Relaxed structures: Fm-3m Na2S(111) on Fm-3m Be2C(111)

4 cells of Na2S(111) on 9 of Be2C(111), with [1-10] along [10-1]; the film is strained by +0.2% and +0.2% in the plane and +0.0% along its normal. The learned potential PET-MAD placed the film on the substrate, for up to three pairs of terminations. DFT then relaxed up to 6 Å on each side of the interface, with the rest of the substrate held and the rest of the film rigid, and the same atoms of each slab alone.

The interface (144 Be, 72 C, 40 Na and 20 S atoms), relaxed in r2SCAN+rVV10:
276
Lattice="9.1749 0 0 -4.5874 7.9457 0 0 0 50.4" pbc="T T F"
Be 1.529 0.885 6.547
Be 4.588 0.885 6.547
Be 7.646 0.885 6.547
Be 0 3.534 6.547
Be 3.059 3.534 6.547
Be 6.117 3.534 6.547
Be -1.529 6.182 6.547
Be 1.53 6.182 6.547
Be 4.588 6.182 6.547
C 0.001 1.766 7.02
C 3.06 1.766 7.02
C 6.118 1.766 7.02
C -1.528 4.415 7.02
C 1.531 4.415 7.02
C 4.589 4.415 7.02
C -3.057 7.064 7.02
C 0.001 7.064 7.02
C 3.06 7.064 7.02
Be 0.001 0.002 7.641
Be 3.059 0.002 7.641
Be 6.118 0.002 7.641
Be -1.528 2.65 7.641
Be 1.53 2.65 7.641
Be 4.588 2.65 7.641
Be -3.057 5.299 7.641
Be 0.001 5.299 7.641
Be 3.059 5.299 7.641
Be 0.001 1.767 8.896
Be 3.059 1.767 8.896
Be 6.118 1.767 8.896
Be -1.528 4.415 8.896
Be 1.53 4.415 8.896
Be 4.589 4.415 8.896
Be -3.057 7.064 8.896
Be 0.001 7.064 8.896
Be 3.059 7.064 8.896
C 0 0.001 9.532
C 3.058 0.001 9.532
C 6.117 0.001 9.532
C -1.529 2.649 9.532
C 1.529 2.649 9.532
C 4.588 2.649 9.532
C -3.058 5.298 9.532
C 0 5.298 9.532
C 3.058 5.298 9.532
Be 1.53 0.883 10.141
Be 4.588 0.883 10.141
Be 7.646 0.883 10.141
Be 0 3.532 10.141
Be 3.059 3.532 10.141
Be 6.117 3.532 10.141
Be -1.529 6.181 10.141
Be 1.53 6.181 10.141
Be 4.588 6.181 10.141
Be 0 0 11.383
Be 3.058 0 11.383
Be 6.117 0 11.383
Be -1.529 2.649 11.383
Be 1.529 2.649 11.383
Be 4.587 2.649 11.383
Be -3.058 5.297 11.383
Be 0 5.297 11.383
Be 3.058 5.297 11.383
C 1.529 0.883 12.008
C 4.587 0.883 12.008
C 7.646 0.883 12.008
C 0 3.531 12.008
C 3.058 3.531 12.008
C 6.117 3.531 12.008
C -1.529 6.18 12.008
C 1.529 6.18 12.008
C 4.587 6.18 12.008
Be 0 1.766 12.632
Be 3.058 1.766 12.632
Be 6.117 1.766 12.632
Be -1.529 4.414 12.632
Be 1.529 4.414 12.632
Be 4.587 4.414 12.632
Be -3.058 7.063 12.632
Be 0 7.063 12.632
Be 3.058 7.063 12.632
Be 1.529 0.883 13.88
Be 4.587 0.883 13.88
Be 7.646 0.883 13.88
Be 0 3.531 13.88
Be 3.058 3.531 13.88
Be 6.117 3.531 13.88
Be -1.529 6.18 13.88
Be 1.529 6.18 13.88
Be 4.587 6.18 13.88
C 0 1.766 14.505
C 3.058 1.766 14.505
C 6.117 1.766 14.505
C -1.529 4.414 14.505
C 1.529 4.414 14.505
C 4.587 4.414 14.505
C -3.058 7.063 14.505
C 0 7.063 14.505
C 3.058 7.063 14.505
Be 0 0 15.129
Be 3.058 0 15.129
Be 6.117 0 15.129
Be -1.529 2.649 15.129
Be 1.529 2.649 15.129
Be 4.587 2.649 15.129
Be -3.058 5.297 15.129
Be 0 5.297 15.129
Be 3.058 5.297 15.129
Be 0 1.766 16.378
Be 3.058 1.766 16.378
Be 6.117 1.766 16.378
Be -1.529 4.414 16.378
Be 1.529 4.414 16.378
Be 4.587 4.414 16.378
Be -3.058 7.063 16.378
Be 0 7.063 16.378
Be 3.058 7.063 16.378
C 0 0 17.002
C 3.058 0 17.002
C 6.117 0 17.002
C -1.529 2.649 17.002
C 1.529 2.649 17.002
C 4.587 2.649 17.002
C -3.058 5.297 17.002
C 0 5.297 17.002
C 3.058 5.297 17.002
Be 1.529 0.883 17.626
Be 4.587 0.883 17.626
Be 7.646 0.883 17.626
Be 0 3.531 17.626
Be 3.058 3.531 17.626
Be 6.117 3.531 17.626
Be -1.529 6.18 17.626
Be 1.529 6.18 17.626
Be 4.587 6.18 17.626
Be 0 0 18.875
Be 3.058 0 18.875
Be 6.117 0 18.875
Be -1.529 2.649 18.875
Be 1.529 2.649 18.875
Be 4.587 2.649 18.875
Be -3.058 5.297 18.875
Be 0 5.297 18.875
Be 3.058 5.297 18.875
C 1.529 0.883 19.499
C 4.587 0.883 19.499
C 7.646 0.883 19.499
C 0 3.531 19.499
C 3.058 3.531 19.499
C 6.117 3.531 19.499
C -1.529 6.18 19.499
C 1.529 6.18 19.499
C 4.587 6.18 19.499
Be 0 1.766 20.123
Be 3.058 1.766 20.123
Be 6.117 1.766 20.123
Be -1.529 4.414 20.123
Be 1.529 4.414 20.123
Be 4.587 4.414 20.123
Be -3.058 7.063 20.123
Be 0 7.063 20.123
Be 3.058 7.063 20.123
Be 1.535 0.89 21.368
Be 4.582 0.89 21.368
Be 7.646 0.883 21.355
Be 0.009 3.533 21.368
Be 3.058 3.531 21.372
Be 6.108 3.533 21.368
Be -1.529 6.18 21.378
Be 1.533 6.171 21.368
Be 4.584 6.171 21.368
C 0.004 1.768 21.972
C 3.058 1.77 22.003
C 6.112 1.768 21.972
C -1.529 4.419 21.999
C 1.533 4.412 22.003
C 4.584 4.412 22.003
C -3.054 7.06 22
C -0.004 7.06 22
C 3.058 7.057 21.973
Be 3.058 0.021 22.622
Be -1.53 2.651 22.577
Be 1.539 2.655 22.618
Be 4.577 2.655 22.618
Be 0.018 5.287 22.623
Be 3.058 5.286 22.619
Be 6.098 5.286 22.623
Be -4.586 7.944 22.578
Be 1.527 7.944 22.578
Be 0.007 1.77 23.832
Be 6.109 1.77 23.832
Be 3.058 7.054 23.835
Be -1.529 4.415 23.883
Be -3.058 7.062 23.884
Be -0.001 7.062 23.885
Be 3.058 1.829 23.956
Be 1.585 4.382 23.958
Be 4.531 4.382 23.959
C 7.646 2.633 24.449
C 6.13 0.008 24.453
C 9.161 0.008 24.452
C 1.508 2.636 24.535
C 4.608 2.636 24.536
C 3.058 5.321 24.539
C 3.058 0.008 24.56
C 0.007 5.292 24.56
C 6.109 5.292 24.56
Be 7.646 0.884 24.823
Be 1.479 0.884 24.962
Be 4.636 0.884 24.963
Be -0.025 3.487 24.961
Be 6.141 3.487 24.962
Be -1.53 6.179 25.009
Be 1.554 6.222 24.967
Be 4.562 6.223 24.966
Be 3.057 3.527 25.381
Na 3.054 0.711 27.305
Na 0.631 4.911 27.304
Na 5.476 4.91 27.304
Na 7.64 0.856 27.458
S 3.054 3.512 27.714
S -1.534 3.519 28.248
S -3.818 7.476 28.25
S 0.75 7.476 28.251
Na 0.786 2.2 29.037
Na 5.322 2.201 29.037
Na 3.054 6.126 29.04
Na -1.534 6.156 29.211
Na 3.053 3.508 30.95
Na -1.534 3.499 30.993
Na -3.835 7.485 30.995
Na 0.767 7.485 30.995
S 0.782 2.196 31.875
S 5.324 2.197 31.875
S 3.053 6.13 31.876
S -1.534 6.156 31.952
Na 3.054 0.859 32.838
Na 7.641 0.859 32.838
Na 0.76 4.832 32.838
Na 5.347 4.832 32.838
Na 0.76 2.183 34.707
Na 5.347 2.183 34.707
Na -1.534 6.156 34.707
Na 3.054 6.156 34.707
S 3.054 0.859 35.641
S 7.641 0.859 35.641
S 0.76 4.832 35.641
S 5.347 4.832 35.641
Na -1.534 3.508 36.576
Na 3.054 3.508 36.576
Na -3.828 7.48 36.576
Na 0.76 7.48 36.576
Na 3.054 0.859 38.445
Na 7.641 0.859 38.445
Na 0.76 4.832 38.445
Na 5.347 4.832 38.445
S -1.534 3.508 39.379
S 3.054 3.508 39.379
S -3.828 7.48 39.379
S 0.76 7.48 39.379
Na 0.754 2.18 40.309
Na 5.341 2.18 40.309
Na -1.54 6.153 40.309
Na 3.047 6.153 40.309
Na -1.523 3.514 42.161
Na 3.065 3.514 42.161
Na -3.817 7.486 42.161
Na 0.771 7.486 42.161
S 0.768 2.185 43.137
S 5.355 2.185 43.137
S -1.526 6.158 43.137
S 3.061 6.158 43.137
Na 3.059 0.859 43.987
Na 7.646 0.859 43.987
Na 0.765 4.832 43.987
Na 5.353 4.832 43.987

The strained slab of Fm-3m Na2S(111) alone (40 Na and 20 S atoms), relaxed in r2SCAN+rVV10:
60
Lattice="9.1749 0 0 -4.5874 7.9457 0 0 0 30.24" pbc="T T F"
Na 3.056 0.856 6.791
Na 7.644 0.853 6.794
Na 0.762 4.829 6.789
Na 5.351 4.828 6.795
S -1.528 3.504 7.636
S 3.057 3.504 7.634
S -3.822 7.476 7.637
S 0.765 7.478 7.633
Na 0.763 2.182 8.602
Na 5.353 2.184 8.605
Na -1.528 6.152 8.603
Na 3.054 6.153 8.607
Na -1.534 3.509 10.45
Na 3.053 3.503 10.448
Na -3.829 7.481 10.449
Na 0.761 7.479 10.448
S 0.759 2.183 11.382
S 5.348 2.183 11.383
S -1.533 6.156 11.383
S 3.054 6.156 11.384
Na 3.052 0.857 12.302
Na 7.639 0.857 12.302
Na 0.758 4.83 12.302
Na 5.346 4.83 12.302
Na 0.758 2.182 14.171
Na 5.346 2.182 14.171
Na -1.536 6.154 14.171
Na 3.052 6.154 14.171
S 3.052 0.857 15.106
S 7.639 0.857 15.106
S 0.758 4.83 15.106
S 5.346 4.83 15.106
Na -1.536 3.506 16.04
Na 3.052 3.506 16.04
Na -3.829 7.479 16.04
Na 0.758 7.479 16.04
Na 3.052 0.857 17.909
Na 7.639 0.857 17.909
Na 0.758 4.83 17.909
Na 5.346 4.83 17.909
S -1.536 3.506 18.844
S 3.052 3.506 18.844
S -3.829 7.479 18.844
S 0.758 7.479 18.844
Na 0.752 2.178 19.774
Na 5.339 2.178 19.774
Na -1.542 6.151 19.774
Na 3.046 6.151 19.774
Na -1.524 3.512 21.626
Na 3.063 3.512 21.626
Na -3.818 7.485 21.626
Na 0.769 7.485 21.626
S 0.766 2.183 22.601
S 5.353 2.183 22.601
S -1.528 6.156 22.601
S 3.06 6.156 22.601
Na 3.057 0.857 23.451
Na 7.644 0.857 23.451
Na 0.763 4.83 23.451
Na 5.351 4.83 23.451
